Relaxed structures: I41/amd YPO4(100) on P42/mnm SnO2(101)

2 cells of YPO4(100) on 3 of SnO2(101), with [001] along [10-1]; the film is strained by +3.9% and −4.8% in the plane and +1.4% along its normal. The learned potential PET-MAD placed the film on the substrate, for up to three pairs of terminations. DFT then relaxed up to 6 Å on each side of the interface, with the rest of the substrate held and the rest of the film rigid, and the same atoms of each slab alone.

The interface (180 O, 24 P, 42 Sn and 24 Y atoms), relaxed in r2SCAN+rVV10:
270
Lattice="0 5.7317 0 -14.2559 0 0 0 0 51.84" pbc="T T F"
O -13.379 0.989 6.532
O -8.627 0.989 6.532
O -3.876 0.989 6.532
O -12.761 3.851 6.531
O -8.009 3.851 6.531
O -3.257 3.851 6.531
Sn -12.061 2.227 7.404
Sn -7.309 2.227 7.404
Sn -2.557 2.227 7.404
Sn -14.074 5.092 7.405
Sn -9.322 5.092 7.405
Sn -4.57 5.092 7.405
O -10.97 0.513 8.103
O -6.218 0.513 8.103
O -1.466 0.513 8.103
O -10.415 3.379 8.105
O -5.663 3.379 8.105
O -0.911 3.379 8.105
O -12.801 2.027 9.286
O -8.049 2.027 9.286
O -3.297 2.027 9.286
O -13.335 4.892 9.287
O -8.584 4.892 9.287
O -3.832 4.892 9.287
Sn -11.848 0.357 10.011
Sn -7.097 0.357 10.011
Sn -2.345 0.357 10.011
Sn -9.536 3.222 10.012
Sn -4.784 3.222 10.012
Sn -0.032 3.222 10.012
O -10.431 1.568 10.832
O -5.679 1.568 10.832
O -0.927 1.568 10.832
O -10.956 4.433 10.831
O -6.204 4.433 10.831
O -1.452 4.433 10.831
O -12.803 0.232 11.86
O -8.052 0.232 11.86
O -3.299 0.232 11.86
O -13.332 3.098 11.86
O -8.58 3.098 11.86
O -3.828 3.098 11.86
Sn -9.504 1.436 12.672
Sn -4.752 1.436 12.672
Sn 0 1.436 12.672
Sn -11.88 4.302 12.672
Sn -7.128 4.302 12.672
Sn -2.376 4.302 12.672
O -10.956 2.64 13.484
O -6.204 2.64 13.484
O -1.452 2.64 13.484
O -10.427 5.506 13.484
O -5.676 5.506 13.484
O -0.923 5.506 13.484
O -13.332 1.306 14.517
O -8.58 1.306 14.517
O -3.828 1.306 14.517
O -12.803 4.172 14.517
O -8.052 4.172 14.517
O -3.299 4.172 14.517
Sn -11.88 2.51 15.329
Sn -7.128 2.51 15.329
Sn -2.376 2.51 15.329
Sn -9.504 5.376 15.329
Sn -4.752 5.376 15.329
Sn 0 5.376 15.329
O -10.956 0.848 16.141
O -6.204 0.848 16.141
O -1.452 0.848 16.141
O -10.427 3.714 16.141
O -5.676 3.714 16.141
O -0.923 3.714 16.141
O -12.803 2.38 17.174
O -8.052 2.38 17.174
O -3.299 2.38 17.174
O -13.332 5.246 17.174
O -8.58 5.246 17.174
O -3.828 5.246 17.174
Sn -11.88 0.718 17.986
Sn -7.128 0.718 17.986
Sn -2.376 0.718 17.986
Sn -9.504 3.584 17.986
Sn -4.752 3.584 17.986
Sn 0 3.584 17.986
O -10.427 1.922 18.798
O -5.676 1.922 18.798
O -0.923 1.922 18.798
O -10.956 4.788 18.798
O -6.204 4.788 18.798
O -1.452 4.788 18.798
O -12.795 0.596 19.828
O -8.042 0.586 19.843
O -13.33 3.465 19.819
O -8.582 3.46 19.819
O -3.826 3.474 19.847
O -3.271 0.608 19.855
Sn -14.225 1.824 20.628
Sn -9.468 1.811 20.634
Sn -11.896 4.641 20.626
Sn -7.14 4.63 20.644
Sn -4.725 1.823 20.658
Sn -2.385 4.655 20.665
O -10.44 0.139 21.326
O -5.62 0.089 21.294
O -0.85 0.104 21.298
O -6.254 2.943 21.43
O -10.948 2.985 21.415
O -1.405 3.025 21.48
O -13.297 1.691 22.52
O -12.719 4.519 22.538
O -8.052 4.507 22.51
O -8.674 1.658 22.58
O -3.848 1.67 22.57
O -3.224 4.513 22.617
Sn -9.672 5.643 23.146
Sn -0.045 5.705 23.124
Sn -4.911 5.679 23.151
Sn -11.695 2.802 23.333
Sn -7.039 2.802 23.372
Sn -2.172 2.835 23.405
O -1.475 1.073 23.936
O -6.34 1.057 24.036
O -5.715 4.142 24.027
O -11.101 1.008 24.128
O -10.286 4.035 24.058
O -0.758 4.234 24.201
O -12.309 2.811 25.401
O -8.14 2.964 25.407
O -4.796 2.454 25.635
O -2.079 2.901 25.587
O -9.593 1.117 26.448
O -0.239 1.207 26.425
Y -11.94 0.809 26.472
Y -1.364 4.869 26.486
P -8.365 2.032 26.613
O -3.753 4.522 26.628
P -1.532 1.992 26.698
P -4.894 3.491 26.724
P -12.106 3.68 26.666
O -10.827 4.522 26.67
O -13.26 4.686 26.695
Y -8.425 4.872 26.734
Y -4.959 0.654 26.828
O -7.211 1.058 26.816
O -6.163 4.378 26.787
O -2.62 0.954 26.965
O -12.078 2.643 27.798
O -8.549 2.949 27.834
O -1.296 3.003 27.84
O -4.842 2.644 28.023
O -11.945 0.195 28.917
O -8.467 5.416 28.94
O -1.222 5.432 28.929
O -4.897 0.125 28.981
P -8.434 0.644 30.15
P -1.266 0.641 30.137
O -7.206 1.561 30.11
O -2.5 1.563 30.127
Y -1.285 3.517 30.133
O -13.198 4.046 30.113
O -10.75 4.029 30.127
P -11.97 4.973 30.125
O -9.659 1.567 30.157
O -0.048 1.586 30.155
Y -12.005 2.1 30.152
Y -4.825 2.071 30.188
Y -8.426 3.496 30.177
O -6.098 4 30.213
O -3.624 4.022 30.188
P -4.868 4.917 30.188
O -11.986 0.143 31.378
O -4.857 0.143 31.378
O -8.411 5.457 31.378
O -1.283 5.457 31.378
O -11.974 2.589 32.423
O -4.846 2.589 32.423
O -8.423 3.008 32.423
O -1.295 3.008 32.423
Y -11.981 0.649 33.64
Y -4.853 0.649 33.64
O -9.644 1.154 33.64
O -7.183 1.161 33.64
O -2.516 1.154 33.64
O -0.055 1.161 33.64
P -8.416 2.075 33.641
P -1.288 2.075 33.641
P -11.981 3.524 33.64
P -4.853 3.524 33.64
O -13.213 4.439 33.639
O -10.752 4.443 33.64
O -6.085 4.439 33.639
O -3.624 4.443 33.64
Y -8.416 4.949 33.64
Y -1.289 4.949 33.64
O -11.975 2.592 34.858
O -4.847 2.592 34.858
O -8.421 3.009 34.857
O -1.294 3.009 34.857
O -11.987 0.142 35.903
O -4.859 0.142 35.903
O -8.41 5.455 35.903
O -1.282 5.455 35.903
P -8.417 0.658 37.119
P -1.289 0.658 37.119
O -9.649 1.573 37.119
O -7.188 1.577 37.119
O -2.521 1.573 37.119
O -0.06 1.577 37.119
Y -11.98 2.083 37.12
Y -4.853 2.083 37.12
Y -8.417 3.515 37.12
Y -1.289 3.515 37.12
O -13.208 4.02 37.119
O -10.747 4.026 37.119
O -6.08 4.02 37.119
O -3.619 4.026 37.119
P -11.98 4.941 37.12
P -4.852 4.941 37.12
O -11.986 0.143 38.337
O -4.857 0.143 38.337
O -8.411 5.457 38.337
O -1.283 5.457 38.337
O -11.974 2.589 39.382
O -4.846 2.589 39.382
O -8.423 3.008 39.382
O -1.295 3.008 39.382
Y -11.982 0.636 40.608
Y -4.854 0.636 40.608
O -9.649 1.164 40.602
O -7.185 1.168 40.599
O -2.521 1.164 40.602
O -0.057 1.168 40.599
P -8.418 2.08 40.601
P -1.29 2.08 40.601
P -11.979 3.518 40.6
P -4.851 3.518 40.6
O -13.212 4.43 40.597
O -10.749 4.434 40.602
O -6.084 4.43 40.597
O -3.621 4.434 40.602
Y -8.417 4.962 40.608
Y -1.289 4.962 40.608
O -11.981 2.579 41.818
O -4.853 2.579 41.818
O -8.418 3.021 41.817
O -1.29 3.021 41.817
O -11.984 0.061 42.861
O -4.856 0.061 42.861
O -8.414 5.533 42.862
O -1.286 5.533 42.862
Y -11.981 2.018 44.027
Y -4.854 2.018 44.027
Y -8.418 3.576 44.03
Y -1.29 3.576 44.03
P -8.416 0.661 44.164
P -1.288 0.661 44.164
O -9.63 1.623 44.176
O -7.204 1.624 44.179
O -2.502 1.623 44.176
O -0.076 1.624 44.179
O -13.193 3.972 44.18
O -10.768 3.973 44.177
O -6.065 3.972 44.18
O -3.64 3.973 44.177
P -11.981 4.935 44.165
P -4.853 4.935 44.165
O -11.981 0.201 45.3
O -4.853 0.201 45.3
O -8.418 5.397 45.301
O -1.29 5.397 45.301

The strained slab of I41/amd YPO4(100) alone (96 O, 24 P and 24 Y atoms), relaxed in r2SCAN+rVV10:
144
Lattice="0 5.7317 0 -14.2559 0 0 0 0 33.6" pbc="T T F"
O -11.997 2.533 6.883
O -4.869 2.533 6.883
O -8.433 3.073 6.884
O -1.305 3.073 6.884
O -9.645 1.111 8.001
O -7.221 1.111 8.002
O -2.517 1.111 8.001
O -0.093 1.111 8.002
P -8.433 2.076 8.019
P -1.305 2.076 8.019
P -11.997 3.53 8.018
P -4.869 3.53 8.018
O -13.209 4.495 8.002
O -10.785 4.495 8.001
O -6.081 4.495 8.002
O -3.657 4.495 8.001
Y -11.997 0.713 8.146
Y -4.869 0.713 8.146
Y -8.433 4.893 8.146
Y -1.305 4.893 8.146
O -11.996 2.671 9.32
O -4.868 2.671 9.32
O -8.435 2.935 9.32
O -1.307 2.935 9.32
O -11.998 0.161 10.363
O -4.87 0.161 10.363
O -8.433 5.445 10.363
O -1.305 5.445 10.363
P -8.432 0.657 11.58
P -1.304 0.657 11.58
O -9.665 1.572 11.579
O -7.201 1.575 11.577
O -2.537 1.572 11.579
O -0.073 1.575 11.577
Y -11.997 2.099 11.574
Y -4.869 2.099 11.574
Y -8.434 3.507 11.575
Y -1.306 3.507 11.575
O -13.229 4.032 11.578
O -10.766 4.034 11.58
O -6.101 4.032 11.578
O -3.638 4.034 11.58
P -11.999 4.949 11.58
P -4.871 4.949 11.58
O -12.002 0.146 12.798
O -4.874 0.146 12.798
O -8.428 5.461 12.799
O -1.3 5.461 12.799
O -11.991 2.593 13.844
O -4.863 2.593 13.844
O -8.44 3.011 13.844
O -1.312 3.011 13.844
Y -11.997 0.653 15.061
Y -4.869 0.653 15.061
O -9.661 1.158 15.06
O -7.2 1.164 15.06
O -2.533 1.158 15.06
O -0.072 1.164 15.06
P -8.433 2.078 15.061
P -1.305 2.078 15.061
P -11.998 3.528 15.06
P -4.869 3.528 15.06
O -13.229 4.443 15.06
O -10.769 4.447 15.06
O -6.101 4.443 15.06
O -3.641 4.447 15.06
Y -8.433 4.952 15.06
Y -1.305 4.952 15.06
O -11.992 2.595 16.278
O -4.864 2.595 16.278
O -8.438 3.012 16.278
O -1.31 3.012 16.278
O -12.004 0.145 17.323
O -4.876 0.145 17.323
O -8.427 5.459 17.323
O -1.299 5.459 17.323
P -8.433 0.662 18.54
P -1.306 0.662 18.54
O -9.665 1.577 18.54
O -7.205 1.581 18.54
O -2.538 1.577 18.54
O -0.077 1.581 18.54
Y -11.997 2.086 18.54
Y -4.869 2.086 18.54
Y -8.433 3.518 18.541
Y -1.306 3.518 18.541
O -13.225 4.024 18.54
O -10.764 4.03 18.54
O -6.097 4.024 18.54
O -3.636 4.03 18.54
P -11.997 4.944 18.541
P -4.869 4.944 18.541
O -12.002 0.146 19.757
O -4.874 0.146 19.757
O -8.428 5.461 19.758
O -1.3 5.461 19.758
O -11.991 2.593 20.803
O -4.863 2.593 20.803
O -8.44 3.011 20.803
O -1.312 3.011 20.803
Y -11.999 0.639 22.028
Y -4.871 0.639 22.028
O -9.665 1.168 22.023
O -7.202 1.171 22.02
O -2.537 1.168 22.023
O -0.074 1.171 22.02
P -8.434 2.083 22.021
P -1.306 2.083 22.021
P -11.996 3.522 22.021
P -4.868 3.522 22.021
O -13.229 4.434 22.017
O -10.766 4.438 22.022
O -6.101 4.434 22.017
O -3.638 4.438 22.022
Y -8.433 4.965 22.029
Y -1.306 4.965 22.029
O -11.997 2.582 23.238
O -4.869 2.582 23.238
O -8.434 3.024 23.237
O -1.306 3.024 23.237
O -12.001 0.064 24.282
O -4.873 0.064 24.282
O -8.43 5.537 24.282
O -1.302 5.537 24.282
Y -11.998 2.022 25.447
Y -4.87 2.022 25.447
Y -8.434 3.58 25.45
Y -1.306 3.58 25.45
P -8.433 0.665 25.585
P -1.305 0.665 25.585
O -9.646 1.626 25.597
O -7.221 1.628 25.6
O -2.518 1.626 25.597
O -0.093 1.628 25.6
O -13.21 3.975 25.6
O -10.784 3.977 25.598
O -6.082 3.975 25.6
O -3.656 3.977 25.598
P -11.998 4.938 25.586
P -4.87 4.938 25.586
O -11.997 0.204 26.721
O -4.869 0.204 26.721
O -8.434 5.4 26.721
O -1.306 5.4 26.721
